Relaxed structures: Pnnm CaBr2(110) on P212121 GeF2(011)

1 cell of CaBr2(110) on 1 of GeF2(011), with [001] along [100]; the film is strained by +1.8% and −1.1% in the plane and −0.7% along its normal. The learned potential PET-MAD placed the film on the substrate, for up to three pairs of terminations. DFT then relaxed up to 6 Å on each side of the interface, with the rest of the substrate held and the rest of the film rigid, and the same atoms of each slab alone.

The interface (16 Br, 8 Ca, 40 F and 20 Ge atoms), relaxed in r2SCAN+rVV10:
84
Lattice="4.4102 0 0 0 9.4416 0 0 0 53.76" pbc="T T F"
Ge 1.313 5.535 7.026
F 0.352 3.98 7.063
F 1.909 8.499 7.234
F 0.213 1.136 7.559
Ge 3.218 2.316 7.924
F 4.376 6.393 7.951
Ge 1.007 8.966 8.684
F 2.07 5.08 8.835
F 2.417 0.841 9.097
F 4.08 2.845 9.516
F 2.612 7.481 9.811
Ge 3.391 5.87 10.055
Ge 1.103 2.68 11.165
F 0.314 1.006 11.442
F 1.893 5.616 11.604
F 0.178 7.766 11.955
F 4.232 3.471 12.228
Ge 3.283 9.053 12.266
F 2.027 2.182 13.304
Ge 1.078 6.041 13.266
F 2.383 7.328 13.577
F 4.098 0.055 13.922
F 2.517 4.692 14.053
Ge 3.332 3.003 14.343
Ge 1.127 9.347 15.476
F 0.312 7.657 15.767
F 1.893 2.853 15.897
F 0.178 5.021 16.242
F 4.232 0.726 16.515
Ge 3.283 6.309 16.553
Ge 1.078 3.296 17.553
F 2.027 8.879 17.591
F 2.383 4.584 17.864
F 4.098 6.752 18.209
F 2.517 1.948 18.34
Ge 3.332 0.259 18.63
Ge 1.127 6.602 19.763
F 0.312 4.913 20.054
F 1.893 0.109 20.184
F 0.178 2.277 20.53
Ge 3.283 3.565 20.841
F 4.232 7.424 20.802
Ge 1.078 0.552 21.84
F 2.027 6.135 21.878
F 2.383 1.806 22.145
F 4.103 3.995 22.487
F 2.505 8.602 22.662
Ge 3.313 6.936 22.922
Ge 1.081 3.865 24.12
F 0.348 2.112 24.329
F 1.887 6.774 24.597
F 0.258 8.851 24.948
F 4.198 4.597 25.127
Ge 3.331 0.868 25.243
Ge 0.98 7.427 26.116
F 2.004 3.47 26.415
F 2.406 8.484 26.513
F 4.176 1.264 26.754
Ge 3.268 3.717 27.685
F 2.18 5.022 28.575
Br 2.092 1.622 29.013
Br 4.293 7.716 30.101
Ca 2.073 5.841 30.639
Ca 4.288 1.139 30.81
Br 4.279 4.021 31.223
Br 2.084 0.716 32.628
Br 2.08 6.301 33.545
Br 4.284 3.169 35.16
Ca 2.081 1.315 35.431
Ca 4.286 6.036 35.432
Br 4.288 8.903 35.704
Br 2.081 5.814 37.309
Br 2.081 1.746 38.288
Br 4.284 8.1 39.893
Ca 4.286 1.526 40.165
Ca 2.081 6.246 40.164
Br 4.288 4.393 40.437
Br 2.08 1.164 42.002
Br 2.078 6.723 43.022
Br 4.287 3.458 44.449
Ca 2.081 1.647 44.764
Ca 4.282 6.371 44.992
Br 4.289 9.355 45.507
Br 2.077 5.966 46.706

The strained slab of Pnnm CaBr2(110) alone (16 Br and 8 Ca atoms), relaxed in r2SCAN+rVV10:
24
Lattice="4.4102 0 0 0 9.4416 0 0 0 32" pbc="T T F"
Br 2.082 1.586 7.094
Br 4.286 7.63 8.291
Ca 4.286 1.166 8.806
Ca 2.081 5.89 9.033
Br 4.288 4.082 9.368
Br 2.079 0.821 10.777
Br 2.082 6.382 11.794
Br 4.285 3.143 13.361
Ca 2.082 1.29 13.632
Ca 4.286 6.01 13.633
Br 4.289 8.877 13.905
Br 2.081 5.788 15.51
Br 2.081 1.721 16.488
Br 4.285 8.074 18.093
Ca 4.286 1.5 18.366
Ca 2.082 6.221 18.365
Br 4.289 4.367 18.638
Br 2.08 1.138 20.203
Br 2.079 6.698 21.222
Br 4.287 3.433 22.65
Ca 2.081 1.622 22.964
Ca 4.283 6.345 23.193
Br 4.289 9.329 23.707
Br 2.078 5.94 24.906
